Relaxed structures from a DFT study of HF adsorbed on Ir(211) precovered with 14.6 F per nm²

They can include metastable forms and reference structures, such as a clean host or a free molecule. Learned potentials proposed many of the starting structures, and made any amorphous part.

A slab (F17HIr72), relaxed in rev-vdW-DF2 with the first 36 atoms held:
90
Lattice="10.5678 0 0 -2.1136 10.3543 0 0 0 25" pbc="T T F"
Ir 9.511 0.863 6
Ir 7.397 2.589 6
Ir 5.284 4.314 6
Ir 3.17 6.04 6
Ir 1.057 7.766 6
Ir -1.057 9.492 6
Ir 3.523 0 6.788
Ir 1.409 1.726 6.788
Ir -0.705 3.451 6.788
Ir 7.75 5.177 6.788
Ir 5.636 6.903 6.788
Ir 3.523 8.629 6.788
Ir 5.988 0.863 7.575
Ir 3.875 2.589 7.575
Ir 1.761 4.314 7.575
Ir -0.352 6.04 7.575
Ir 8.102 7.766 7.575
Ir 5.988 9.492 7.575
Ir 0 0 8.363
Ir 8.454 1.726 8.363
Ir 6.341 3.451 8.363
Ir 4.227 5.177 8.363
Ir 2.114 6.903 8.363
Ir 0 8.629 8.363
Ir 2.466 0.863 9.151
Ir 0.352 2.589 9.151
Ir 8.806 4.314 9.151
Ir 6.693 6.04 9.151
Ir 4.579 7.766 9.151
Ir 2.466 9.492 9.151
Ir 7.045 0 9.938
Ir 4.932 1.726 9.938
Ir 2.818 3.451 9.938
Ir 0.705 5.177 9.938
Ir -1.409 6.903 9.938
Ir 7.045 8.629 9.938
Ir 9.494 0.834 10.727
Ir 7.399 2.559 10.718
Ir 5.265 4.307 10.697
Ir 3.153 6.025 10.723
Ir 1.042 7.746 10.732
Ir -1.064 9.474 10.721
Ir 1.396 1.71 11.492
Ir 9.848 3.438 11.506
Ir 7.738 5.135 11.5
Ir 5.629 6.876 11.489
Ir 3.515 8.63 11.501
Ir 1.409 10.335 11.513
Ir 3.87 2.587 12.29
Ir 1.748 4.329 12.324
Ir 8.117 7.721 12.276
Ir 5.997 9.489 12.308
Ir 5.998 0.872 12.365
Ir -0.355 6.033 12.362
Ir 0.052 0.037 13.048
Ir 6.317 3.431 13.02
Ir 4.26 5.211 13.028
Ir 8.481 1.764 13.063
Ir 2.159 6.968 13.054
Ir 0.043 8.672 13.05
Ir 2.488 0.896 13.782
Ir 0.368 2.606 13.792
Ir 8.784 4.313 13.812
Ir 6.696 6.011 13.788
Ir 4.614 7.766 13.799
Ir 2.522 9.527 13.816
Ir 7.005 8.509 14.521
Ir 4.87 1.866 14.588
Ir 2.761 3.394 14.566
Ir 0.628 5.05 14.625
Ir 9.018 6.818 14.618
Ir 4.957 10.203 14.648
F 8.388 1.355 15.118
F 3.975 4.981 15.101
F 1.886 6.649 15.098
F -0.227 8.353 15.095
F 8.235 10.043 15.112
F 2.197 0.494 15.634
F 0.071 2.169 15.635
F 8.373 3.839 15.629
F 6.335 5.513 15.615
F 2.206 9.197 15.686
F 4.288 7.356 15.877
F 6.081 1.175 16.023
F 3.904 2.543 16.239
F 1.662 4.167 16.206
F -0.488 5.896 16.176
F 7.85 7.637 16.213
H 4.658 8.253 16.358
F 5.178 9.363 16.548

A slab (F17HIr72), relaxed in rev-vdW-DF2 with the first 36 atoms held:
90
Lattice="10.5678 0 0 -2.1136 10.3543 0 0 0 25" pbc="T T F"
Ir 9.511 0.863 6
Ir 7.397 2.589 6
Ir 5.284 4.314 6
Ir 3.17 6.04 6
Ir 1.057 7.766 6
Ir -1.057 9.492 6
Ir 3.523 0 6.788
Ir 1.409 1.726 6.788
Ir -0.705 3.451 6.788
Ir 7.75 5.177 6.788
Ir 5.636 6.903 6.788
Ir 3.523 8.629 6.788
Ir 5.988 0.863 7.575
Ir 3.875 2.589 7.575
Ir 1.761 4.314 7.575
Ir -0.352 6.04 7.575
Ir 8.102 7.766 7.575
Ir 5.988 9.492 7.575
Ir 0 0 8.363
Ir 8.454 1.726 8.363
Ir 6.341 3.451 8.363
Ir 4.227 5.177 8.363
Ir 2.114 6.903 8.363
Ir 0 8.629 8.363
Ir 2.466 0.863 9.151
Ir 0.352 2.589 9.151
Ir 8.806 4.314 9.151
Ir 6.693 6.04 9.151
Ir 4.579 7.766 9.151
Ir 2.466 9.492 9.151
Ir 7.045 0 9.938
Ir 4.932 1.726 9.938
Ir 2.818 3.451 9.938
Ir 0.705 5.177 9.938
Ir -1.409 6.903 9.938
Ir 7.045 8.629 9.938
Ir 9.49 0.845 10.723
Ir 7.382 2.566 10.728
Ir 5.268 4.286 10.732
Ir 3.168 6.017 10.704
Ir 1.035 7.759 10.705
Ir -1.076 9.471 10.724
Ir 1.402 1.716 11.473
Ir 9.848 3.439 11.503
Ir 7.742 5.17 11.5
Ir 5.625 6.89 11.503
Ir 3.5 8.6 11.505
Ir 1.404 10.335 11.501
Ir 5.983 0.846 12.343
Ir 3.899 2.588 12.335
Ir 1.763 4.328 12.315
Ir -0.347 6.039 12.321
Ir 8.093 7.78 12.341
Ir 5.974 9.483 12.339
Ir 0.038 0.063 13.033
Ir 8.493 1.763 13.045
Ir 4.259 5.226 13.037
Ir 2.091 6.884 13.024
Ir 0.034 8.668 13.04
Ir 6.402 3.497 13.052
Ir 2.479 0.886 13.795
Ir 0.387 2.614 13.791
Ir 8.841 4.342 13.796
Ir 6.711 6.059 13.798
Ir 4.544 7.762 13.805
Ir 2.462 9.466 13.806
Ir 4.846 1.594 14.619
Ir 2.758 3.393 14.575
Ir 0.743 5.211 14.588
Ir 9.113 6.828 14.596
Ir 6.916 8.515 14.619
Ir 4.836 10.236 14.613
F 8.254 1.439 15.095
F 6.146 3.143 15.089
F 4.064 4.887 15.097
F -0.274 8.455 15.103
F 8.185 10.079 15.084
F 6.383 5.611 15.633
F 4.12 7.308 15.624
F 2.084 8.991 15.634
F 8.598 3.922 15.657
F 1.949 0.602 15.841
F 0.2 2.107 15.796
H 1.083 1.281 15.962
F 5.85 0.696 16.219
F 3.755 2.474 16.192
F 1.723 4.369 16.19
F -0.268 6.048 16.18
F 7.998 7.61 16.187
F 5.843 9.313 16.226

A slab (F17HIr72), relaxed in rev-vdW-DF2 with the first 36 atoms held:
90
Lattice="10.5678 0 0 -2.1136 10.3543 0 0 0 25" pbc="T T F"
Ir 9.511 0.863 6
Ir 7.397 2.589 6
Ir 5.284 4.314 6
Ir 3.17 6.04 6
Ir 1.057 7.766 6
Ir -1.057 9.492 6
Ir 3.523 0 6.788
Ir 1.409 1.726 6.788
Ir -0.705 3.451 6.788
Ir 7.75 5.177 6.788
Ir 5.636 6.903 6.788
Ir 3.523 8.629 6.788
Ir 5.988 0.863 7.575
Ir 3.875 2.589 7.575
Ir 1.761 4.314 7.575
Ir -0.352 6.04 7.575
Ir 8.102 7.766 7.575
Ir 5.988 9.492 7.575
Ir 0 0 8.363
Ir 8.454 1.726 8.363
Ir 6.341 3.451 8.363
Ir 4.227 5.177 8.363
Ir 2.114 6.903 8.363
Ir 0 8.629 8.363
Ir 2.466 0.863 9.151
Ir 0.352 2.589 9.151
Ir 8.806 4.314 9.151
Ir 6.693 6.04 9.151
Ir 4.579 7.766 9.151
Ir 2.466 9.492 9.151
Ir 7.045 0 9.938
Ir 4.932 1.726 9.938
Ir 2.818 3.451 9.938
Ir 0.705 5.177 9.938
Ir -1.409 6.903 9.938
Ir 7.045 8.629 9.938
Ir 9.496 0.844 10.728
Ir 7.383 2.562 10.732
Ir 5.286 4.291 10.703
Ir 3.163 6.031 10.682
Ir 1.034 7.763 10.703
Ir -1.079 9.472 10.733
Ir 1.402 1.717 11.505
Ir 9.857 3.442 11.505
Ir 7.735 5.167 11.505
Ir 5.616 6.88 11.504
Ir 3.505 8.602 11.503
Ir 1.401 10.338 11.503
Ir 3.886 2.584 12.299
Ir 1.768 4.322 12.331
Ir -0.359 6.05 12.301
Ir 5.971 9.468 12.343
Ir 6.005 0.846 12.354
Ir 8.082 7.776 12.359
Ir 6.382 3.497 13.05
Ir 4.209 5.156 13.008
Ir 2.096 6.881 13.01
Ir 0.038 0.06 13.054
Ir 8.508 1.773 13.053
Ir 0.036 8.677 13.052
Ir 2.499 0.899 13.79
Ir 0.39 2.634 13.794
Ir 8.835 4.35 13.789
Ir 6.659 6.042 13.804
Ir 4.537 7.716 13.806
Ir 2.476 9.462 13.802
Ir 4.85 1.643 14.605
Ir 2.925 3.486 14.582
Ir 0.72 5.288 14.584
Ir 9.094 6.798 14.614
Ir 6.908 8.507 14.629
Ir 4.841 10.198 14.627
F 8.243 1.421 15.088
F 6.166 3.152 15.105
F -0.253 8.393 15.107
F 8.203 10.082 15.088
F 2.143 0.524 15.635
F 8.534 3.92 15.631
F 6.248 5.588 15.624
F 4.082 7.169 15.599
F 0.166 2.359 15.678
F 2.111 9.008 15.657
F 2.267 4.918 15.913
F 5.839 0.714 16.186
F 3.736 2.62 16.225
F -0.334 5.889 16.212
F 7.978 7.585 16.184
F 5.815 9.283 16.243
H 2.14 7.84 17.026
F 1.863 7.162 17.616

A slab (F17HIr72), relaxed in rev-vdW-DF2 with the first 36 atoms held:
90
Lattice="10.5678 0 0 -2.1136 10.3543 0 0 0 25" pbc="T T F"
Ir 9.511 0.863 6
Ir 7.397 2.589 6
Ir 5.284 4.314 6
Ir 3.17 6.04 6
Ir 1.057 7.766 6
Ir -1.057 9.492 6
Ir 3.523 0 6.788
Ir 1.409 1.726 6.788
Ir -0.705 3.451 6.788
Ir 7.75 5.177 6.788
Ir 5.636 6.903 6.788
Ir 3.523 8.629 6.788
Ir 5.988 0.863 7.575
Ir 3.875 2.589 7.575
Ir 1.761 4.314 7.575
Ir -0.352 6.04 7.575
Ir 8.102 7.766 7.575
Ir 5.988 9.492 7.575
Ir 0 0 8.363
Ir 8.454 1.726 8.363
Ir 6.341 3.451 8.363
Ir 4.227 5.177 8.363
Ir 2.114 6.903 8.363
Ir 0 8.629 8.363
Ir 2.466 0.863 9.151
Ir 0.352 2.589 9.151
Ir 8.806 4.314 9.151
Ir 6.693 6.04 9.151
Ir 4.579 7.766 9.151
Ir 2.466 9.492 9.151
Ir 7.045 0 9.938
Ir 4.932 1.726 9.938
Ir 2.818 3.451 9.938
Ir 0.705 5.177 9.938
Ir -1.409 6.903 9.938
Ir 7.045 8.629 9.938
Ir 9.491 0.847 10.721
Ir 7.376 2.57 10.726
Ir 5.27 4.293 10.727
Ir 3.152 6.011 10.731
Ir 1.056 7.742 10.706
Ir -1.075 9.482 10.696
Ir 1.404 1.702 11.493
Ir 9.852 3.445 11.489
Ir 7.738 5.165 11.505
Ir 5.629 6.897 11.495
Ir 3.511 8.618 11.502
Ir 1.389 10.323 11.503
Ir 5.972 0.855 12.339
Ir 3.869 2.575 12.34
Ir 1.786 4.319 12.335
Ir -0.35 6.045 12.327
Ir 8.106 7.769 12.321
Ir 5.986 9.51 12.343
Ir 0.025 0.018 13.029
Ir 8.495 1.784 13.048
Ir 6.377 3.495 13.047
Ir 4.287 5.227 13.048
Ir 2.147 6.952 13.041
Ir -0.024 8.608 13.027
Ir 2.462 0.833 13.798
Ir 0.367 2.595 13.787
Ir 8.84 4.336 13.79
Ir 6.719 6.078 13.787
Ir 4.597 7.794 13.79
Ir 2.435 9.49 13.804
Ir 4.83 1.611 14.61
Ir 2.727 3.315 14.61
Ir 0.64 5.086 14.595
Ir -1.38 6.953 14.591
Ir 7.01 8.568 14.607
Ir 4.819 10.259 14.617
F 8.213 1.47 15.112
F 6.115 3.174 15.091
F 4.011 4.875 15.084
F 1.948 6.598 15.09
F 8.224 10.17 15.296
F 2.133 0.353 15.643
F 6.429 5.685 15.64
F 4.269 7.349 15.626
F 2.028 9.027 15.624
F 8.511 3.976 15.65
H -0.143 1.113 15.88
F 0.007 2.097 15.916
F 5.85 0.693 16.219
F 3.734 2.423 16.216
F 1.616 4.166 16.204
F -0.38 6.102 16.174
F 8.155 7.734 16.197
F 5.884 9.336 16.193

A slab (F17HIr72), relaxed in rev-vdW-DF2 with the first 36 atoms held:
90
Lattice="10.5678 0 0 -2.1136 10.3543 0 0 0 25" pbc="T T F"
Ir 9.511 0.863 6
Ir 7.397 2.589 6
Ir 5.284 4.314 6
Ir 3.17 6.04 6
Ir 1.057 7.766 6
Ir -1.057 9.492 6
Ir 3.523 0 6.788
Ir 1.409 1.726 6.788
Ir -0.705 3.451 6.788
Ir 7.75 5.177 6.788
Ir 5.636 6.903 6.788
Ir 3.523 8.629 6.788
Ir 5.988 0.863 7.575
Ir 3.875 2.589 7.575
Ir 1.761 4.314 7.575
Ir -0.352 6.04 7.575
Ir 8.102 7.766 7.575
Ir 5.988 9.492 7.575
Ir 0 0 8.363
Ir 8.454 1.726 8.363
Ir 6.341 3.451 8.363
Ir 4.227 5.177 8.363
Ir 2.114 6.903 8.363
Ir 0 8.629 8.363
Ir 2.466 0.863 9.151
Ir 0.352 2.589 9.151
Ir 8.806 4.314 9.151
Ir 6.693 6.04 9.151
Ir 4.579 7.766 9.151
Ir 2.466 9.492 9.151
Ir 7.045 0 9.938
Ir 4.932 1.726 9.938
Ir 2.818 3.451 9.938
Ir 0.705 5.177 9.938
Ir -1.409 6.903 9.938
Ir 7.045 8.629 9.938
Ir 9.495 0.844 10.728
Ir 7.384 2.563 10.732
Ir 5.285 4.29 10.703
Ir 3.163 6.031 10.682
Ir 1.033 7.763 10.703
Ir -1.079 9.473 10.731
Ir 1.402 1.718 11.504
Ir 9.856 3.443 11.505
Ir 7.735 5.167 11.505
Ir 5.615 6.88 11.504
Ir 3.505 8.603 11.505
Ir 1.403 10.337 11.505
Ir 3.886 2.585 12.3
Ir 1.768 4.321 12.33
Ir -0.359 6.049 12.3
Ir 5.97 9.468 12.345
Ir 6.003 0.843 12.355
Ir 8.08 7.776 12.358
Ir 0.038 0.062 13.048
Ir 4.208 5.156 13.007
Ir 2.096 6.881 13.007
Ir 8.507 1.773 13.053
Ir 6.383 3.496 13.051
Ir 0.035 8.678 13.051
Ir 2.498 0.9 13.792
Ir 0.392 2.635 13.794
Ir 8.837 4.353 13.791
Ir 6.658 6.04 13.804
Ir 4.536 7.713 13.808
Ir 2.473 9.459 13.804
Ir 4.849 1.641 14.605
Ir 2.926 3.49 14.581
Ir 0.721 5.291 14.581
Ir 9.093 6.802 14.61
Ir 6.906 8.502 14.636
Ir 4.838 10.195 14.632
F 8.241 1.421 15.087
F 6.169 3.148 15.105
F -0.266 8.405 15.107
F 8.198 10.089 15.075
F 8.542 3.929 15.636
F 6.246 5.581 15.621
F 4.083 7.16 15.595
F 2.107 8.966 15.624
F 2.158 0.532 15.666
F 0.169 2.355 15.681
F 2.273 4.942 15.915
F 5.827 0.706 16.186
F 3.734 2.633 16.228
F -0.287 5.908 16.225
F 7.974 7.566 16.179
F 5.813 9.281 16.241
H 1.074 0.033 17.11
F -1.566 10.004 17.786
